Relaxed crystal structures

Sr2CdO3 (P-3m1), relaxed in r2SCAN:
{"group": "P-3m1", "cell": {"a": 3.564, "c": 8.497}, "sites": [["Cd", "1a", 0, 0, 0], ["Sr", "2d", "1/3", "2/3", 0.6781], ["O", "2d", "1/3", "2/3", 0.1514], ["O", "1b", 0, 0, 0.5]]}

Sr3Cd2O5 (R-3m), relaxed in r2SCAN:
{"group": "R-3m", "cell": {"a": 3.546, "c": 42.094}, "sites": [["Sr", "3a", 0, 0, 0], ["Sr", "6c", 0, 0, 0.2027], ["Cd", "6c", 0, 0, 0.3987], ["O", "6c", 0, 0, 0.2987], ["O", "6c", 0, 0, 0.096], ["O", "3b", 0, 0, 0.5]]}

SrCdO2 (Fd-3m), relaxed in r2SCAN:
{"group": "Fd-3m", "origin": 2, "cell": {"a": 9.836}, "sites": [["Cd", "16c", 0, 0, 0], ["Sr", "16d", 0.5, 0.5, 0.5], ["O", "32e", 0.2453, 0.2453, 0.2453]]}

SrCdO2 (Pnma), relaxed in r2SCAN:
{"group": "Pnma", "cell": {"a": 5.972, "b": 3.458, "c": 11.707}, "sites": [["Sr", "4c", 0.0978, 0.25, 0.1435], ["Cd", "4c", 0.4034, 0.25, 0.894], ["O", "4c", 0.1437, 0.25, 0.751], ["O", "4c", 0.2441, 0.25, 0.4927]]}

SrCdO2 (I41/amd), relaxed in r2SCAN:
{"group": "I4_1/amd", "origin": 1, "cell": {"a": 5.017, "c": 9.549}, "sites": [["Cd", "4a", 0, 0, 0], ["Sr", "4b", 0, 0, 0.5], ["O", "8e", 0, 0, 0.2359]]}
